Relaxed structures: amorphous Y0.8In0.2O1.5 on 4H-SiC

The learned potential PET-MAD made the insulator by melting and quenching. DFT then relaxed each cell, the stacks only partly.

A periodic stack with two interfaces, and hydrogen caps where the channel is cut (C120H24In8O72Si120Y32), relaxed in r2SCAN:
376
Lattice="9.2284 5.328 0 -9.2284 5.328 0 0 0 46.8492" pbc="T T T"
Si -1.481 7.983 0.021
Si 4.616 7.958 0.025
Si 1.55 2.67 0.05
C 0 1.774 0.641
C -7.675 4.442 0.607
C -4.602 4.43 0.585
C -1.527 4.438 0.611
C 1.563 4.444 0.625
C 4.623 4.43 0.587
C -6.123 7.091 0.614
C -3.051 7.096 0.641
C 0.05 7.07 0.615
C 3.075 7.088 0.641
C 6.157 7.065 0.629
C -1.523 9.758 0.631
Si -0.003 1.779 2.504
Si -7.688 4.446 2.487
Si -4.612 4.446 2.482
Si -1.535 4.449 2.489
Si 4.615 4.446 2.482
Si 7.691 4.448 2.499
Si 1.542 4.453 2.498
Si -6.145 7.103 2.498
Si -3.072 7.106 2.505
Si 0.012 7.099 2.494
Si 3.071 7.104 2.505
Si 6.154 7.097 2.503
C -1.538 0.888 3.142
C 1.538 0.888 3.142
C -6.152 3.552 3.142
C -3.076 3.552 3.142
C 0 3.552 3.142
C 3.076 3.552 3.142
C 6.152 3.552 3.142
C -4.614 6.216 3.142
C -1.538 6.216 3.142
C 1.538 6.216 3.142
C 4.614 6.216 3.142
C 0 8.88 3.142
Si -1.538 0.888 5.036
Si 1.538 0.888 5.036
Si -6.152 3.552 5.036
Si -3.076 3.552 5.036
Si 0 3.552 5.036
Si 3.076 3.552 5.036
Si 6.152 3.552 5.036
Si -4.614 6.216 5.036
Si -1.538 6.216 5.036
Si 1.538 6.216 5.036
Si 4.614 6.216 5.036
Si 0 8.88 5.036
C -3.076 1.776 5.666
C 0 1.776 5.666
C 3.076 1.776 5.666
C -7.69 4.44 5.666
C -4.614 4.44 5.666
C -1.538 4.44 5.666
C 1.538 4.44 5.666
C 4.614 4.44 5.666
C 7.69 4.44 5.666
C -3.076 7.104 5.666
C 0 7.104 5.666
C 3.076 7.104 5.666
Si -3.076 1.776 7.554
Si 0 1.776 7.554
Si 3.076 1.776 7.554
Si -7.69 4.44 7.554
Si -4.614 4.44 7.554
Si -1.538 4.44 7.554
Si 1.538 4.44 7.554
Si 4.614 4.44 7.554
Si 7.69 4.44 7.554
Si -3.076 7.104 7.554
Si 0 7.104 7.554
Si 3.076 7.104 7.554
C 0 0 8.178
C -4.614 2.664 8.178
C -1.538 2.664 8.178
C 1.538 2.664 8.178
C 4.614 2.664 8.178
C -6.152 5.328 8.178
C -3.076 5.328 8.178
C 0 5.328 8.178
C 3.076 5.328 8.178
C 6.152 5.328 8.178
C -1.538 7.992 8.178
C 1.538 7.992 8.178
Si 0 0 10.071
Si -4.614 2.664 10.071
Si -1.538 2.664 10.071
Si 1.538 2.664 10.071
Si 4.614 2.664 10.071
Si -6.152 5.328 10.071
Si -3.076 5.328 10.071
Si 0 5.328 10.071
Si 3.076 5.328 10.071
Si 6.152 5.328 10.071
Si -1.538 7.992 10.071
Si 1.538 7.992 10.071
C -3.076 1.776 10.702
C 0 1.776 10.702
C 3.076 1.776 10.702
C -7.69 4.44 10.702
C -4.614 4.44 10.702
C -1.538 4.44 10.702
C 1.538 4.44 10.702
C 4.614 4.44 10.702
C 7.69 4.44 10.702
C -3.076 7.104 10.702
C 0 7.104 10.702
C 3.076 7.104 10.702
H -3.076 1.776 11.772
H 0 1.776 11.772
H 3.076 1.776 11.772
H -7.69 4.44 11.772
H -4.614 4.44 11.772
H -1.538 4.44 11.772
H 1.538 4.44 11.772
H 4.614 4.44 11.772
H 7.69 4.44 11.772
H -3.076 7.104 11.772
H 0 7.104 11.772
H 3.076 7.104 11.772
H -3.076 1.776 15.632
H 0 1.776 15.632
H 3.076 1.776 15.632
H -7.69 4.44 15.632
H -4.614 4.44 15.632
H -1.538 4.44 15.632
H 1.538 4.44 15.632
H 4.614 4.44 15.632
H 7.69 4.44 15.632
H -3.076 7.104 15.632
H 0 7.104 15.632
H 3.076 7.104 15.632
C -3.076 1.776 16.702
C 0 1.776 16.702
C 3.076 1.776 16.702
C -7.69 4.44 16.702
C -4.614 4.44 16.702
C -1.538 4.44 16.702
C 1.538 4.44 16.702
C 4.614 4.44 16.702
C 7.69 4.44 16.702
C -3.076 7.104 16.702
C 0 7.104 16.702
C 3.076 7.104 16.702
Si 0 0 17.333
Si -4.614 2.664 17.333
Si -1.538 2.664 17.333
Si 1.538 2.664 17.333
Si 4.614 2.664 17.333
Si -6.152 5.328 17.333
Si -3.076 5.328 17.333
Si 0 5.328 17.333
Si 3.076 5.328 17.333
Si 6.152 5.328 17.333
Si -1.538 7.992 17.333
Si 1.538 7.992 17.333
C 0 0 19.227
C -4.614 2.664 19.227
C -1.538 2.664 19.227
C 1.538 2.664 19.227
C 4.614 2.664 19.227
C -6.152 5.328 19.227
C -3.076 5.328 19.227
C 0 5.328 19.227
C 3.076 5.328 19.227
C 6.152 5.328 19.227
C -1.538 7.992 19.227
C 1.538 7.992 19.227
Si -3.076 1.776 19.85
Si 0 1.776 19.85
Si 3.076 1.776 19.85
Si -7.69 4.44 19.85
Si -4.614 4.44 19.85
Si -1.538 4.44 19.85
Si 1.538 4.44 19.85
Si 4.614 4.44 19.85
Si 7.69 4.44 19.85
Si -3.076 7.104 19.85
Si 0 7.104 19.85
Si 3.076 7.104 19.85
C -3.076 1.776 21.738
C 0 1.776 21.738
C 3.076 1.776 21.738
C -7.69 4.44 21.738
C -4.614 4.44 21.738
C -1.538 4.44 21.738
C 1.538 4.44 21.738
C 4.614 4.44 21.738
C 7.69 4.44 21.738
C -3.076 7.104 21.738
C 0 7.104 21.738
C 3.076 7.104 21.738
Si -1.538 0.888 22.368
Si 1.538 0.888 22.368
Si -6.152 3.552 22.368
Si -3.076 3.552 22.368
Si 0 3.552 22.368
Si 3.076 3.552 22.368
Si 6.152 3.552 22.368
Si -4.614 6.216 22.368
Si -1.538 6.216 22.368
Si 1.538 6.216 22.368
Si 4.614 6.216 22.368
Si 0 8.88 22.368
C -1.538 0.888 24.262
C 1.538 0.888 24.262
C -6.152 3.552 24.262
C -3.076 3.552 24.262
C 0 3.552 24.262
C 3.076 3.552 24.262
C 6.152 3.552 24.262
C -4.614 6.216 24.262
C -1.538 6.216 24.262
C 1.538 6.216 24.262
C 4.614 6.216 24.262
C 0 8.88 24.262
Si -3.076 1.78 24.908
Si 0.002 1.788 24.905
Si -4.625 4.434 24.884
Si -1.547 4.444 24.891
Si 1.534 4.444 24.926
Si 7.686 4.444 24.899
Si 4.607 4.451 24.905
Si -6.144 7.097 24.898
Si -3.069 7.119 24.878
Si -0.001 7.104 24.909
Si 3.077 7.111 24.925
Si 1.528 9.76 24.905
C -4.657 4.425 26.74
C -3.058 7.153 26.739
C -3.075 1.783 26.794
C 0.009 1.812 26.787
C 1.515 4.439 26.841
C -1.597 4.453 26.763
C 4.586 4.469 26.796
C 7.672 4.453 26.781
C -6.116 7.07 26.778
C -0.01 7.083 26.796
C 3.077 7.115 26.822
C 1.481 9.735 26.786
Si -3.162 5.383 27.311
Si -0.03 0.042 27.394
Si 1.605 2.643 27.436
Si -1.553 2.695 27.425
Si 4.637 2.695 27.37
Si -6.209 5.261 27.413
Si -0.077 5.313 27.442
Si 6.143 5.351 27.417
Si -1.512 8.012 27.429
Si -4.602 2.695 27.471
Si 3.04 5.352 27.477
Si 1.52 7.957 27.481
O -3.395 5.543 28.896
O -0.091 0.154 29.013
O 1.828 2.496 29.039
O 4.722 2.752 29.02
O -6.346 5.104 29.027
O -4.496 2.688 29.093
O -1.531 2.792 29.061
O -0.271 5.264 29.071
O 6.088 5.344 29.071
O 2.994 5.436 29.131
O 1.441 7.81 29.116
O -1.405 8.1 29.082
Y -5.442 6.551 30.211
In -2.938 8.88 30.234
Y 0.167 2.037 30.319
Y -2.221 4.606 30.307
Y 4.539 6.304 30.361
Y 0.397 9.247 30.476
Y 1.135 5.958 30.614
O 1.162 3.833 31.448
O -3.759 5.808 31.438
O 4.97 4.386 31.573
O 0.525 0.398 31.685
O -0.901 5.631 31.833
O -1.499 9.14 31.784
O -1.495 2.438 32.004
O 3.041 6.093 32.062
O 0.899 7.771 32.101
O -6.188 7.074 32.361
In 3.111 3.904 32.452
Y 8.08 5.725 33.012
Y -0.392 3.962 33.062
Y -1.19 7.389 33.186
Y -4.646 5.811 33.334
O -5.09 3.667 33.518
Y 2.507 7.452 33.644
O 1.558 4.189 34.124
O 4.218 3.194 34.356
O -2.748 6.128 34.368
O 0.393 0.568 34.701
Y 2.15 2.088 34.712
O 6.823 6.512 34.785
O 0.452 7.081 34.832
O -1.957 8.93 34.758
Y -3.512 3.077 34.935
Y 5.251 4.985 35.019
O -1.191 3.655 35.168
O 4.009 6.791 35.31
O -5.463 6.28 35.635
Y 0.089 9.248 35.704
Y 0.482 5.022 36
Y -3.516 7.39 36.005
Y -0.745 1.741 36.455
O 1.25 2.899 36.548
O 1.995 9.065 36.744
O -4.207 3.727 36.855
O 5.116 4.131 36.985
O -0.631 10.286 37.415
In -5.623 5.274 37.492
O 2.07 5.546 37.548
Y 3.44 7.423 37.526
O -0.833 5.082 37.868
O -3.852 6.433 38.022
O -2.112 2.034 38.061
Y 2.894 3.44 38.054
Y -2.713 4.127 38.428
Y 6.143 5.228 38.729
O -6.935 6.528 38.696
Y 1.064 9.688 38.823
O -5.993 3.818 39.079
In 0.66 5.613 39.196
O 4.595 6.733 39.262
O 4.362 3.917 39.613
O 0.6 7.595 39.589
O -2.241 8.865 39.833
O 1.582 3.888 39.894
Y -3.856 7.287 40.239
O -3.32 4.813 40.429
O 0.38 10.414 40.719
Y 1.541 1.682 40.821
Y 4.088 8.231 40.995
In -0.676 8.499 41.07
In 3.283 4.58 41.305
O 3.537 2.123 41.535
In -1.774 5.137 41.841
O -2.471 7.17 42.034
O 3.086 6.521 42.145
O -6.008 4.294 42.482
O -3.683 2.54 42.664
O 1.698 4.197 42.83
O 4.768 4.293 42.847
O 0.233 8.143 42.821
O 1.131 1.481 42.931
Y -7.894 4.62 43.65
Y 3.075 2.645 43.691
Y 1.381 6.363 43.719
In 4.795 6.217 43.807
Y -0.052 3.1 43.909
Y -2.764 8.504 43.874
Y -4.427 4.215 43.969
O 0.097 5.173 45.136
O 6.173 5.192 45.134
O -6.138 5.338 45.121
O 3.091 5.428 45.122
O 0.002 0.025 45.195
O -1.621 2.662 45.229
O -3.067 5.397 45.156
O -4.498 7.941 45.181
O 1.639 8.043 45.166
O 1.571 2.694 45.29
O -1.404 7.921 45.285
O 4.576 7.851 45.255
Si -0.001 0.021 46.786
Si -1.558 2.665 46.825
Si -6.149 5.34 46.764
Si 0.016 5.307 46.765
Si 3.09 5.349 46.762
Si 6.183 5.309 46.77
Si -3.039 5.358 46.765
Si -4.571 7.982 46.82
Si 1.566 8.015 46.786
